Relaxed structures from a DFT study of a free-standing 1.12 nm thick (110) film of Mo (Im-3m); 5 atomic layers, with 7.1 N atoms/nm² adsorbed in an ordered layer on the top face

They can include metastable forms, forms that only their symmetry keeps from distorting, and reference structures, such as a clean host or a free molecule. Many lattices were held, and may come from another functional.

A film (10 Mo and 1 N atoms), relaxed in PBEsol:
11
Lattice="1.821 2.5753 0 -3.642 2.5753 0 0 0 23.9" pbc="T T F"
Mo -0.07 0.058 7.695
Mo -0.978 2.631 7.677
Mo -1.891 1.345 9.786
Mo 0.842 1.344 9.771
Mo -0.073 0.06 11.994
Mo -0.982 2.634 11.974
Mo -1.89 1.345 14.229
Mo 0.852 1.337 14.15
Mo -0.949 2.611 16.302
Mo -0.072 0.059 16.468
N 0.42 1.643 17.481

A film (10 Mo and 1 N atoms), relaxed in r2SCAN:
11
Lattice="1.821 2.5753 0 -3.642 2.5753 0 0 0 23.9" pbc="T T F"
Mo -0.071 0.058 7.626
Mo -0.98 2.632 7.587
Mo -1.892 1.346 9.741
Mo 0.842 1.344 9.727
Mo -0.073 0.06 11.987
Mo -0.981 2.633 11.965
Mo 0.851 1.338 14.18
Mo -1.892 1.346 14.256
Mo -0.949 2.611 16.346
Mo -0.079 0.064 16.546
N 0.433 1.633 17.567
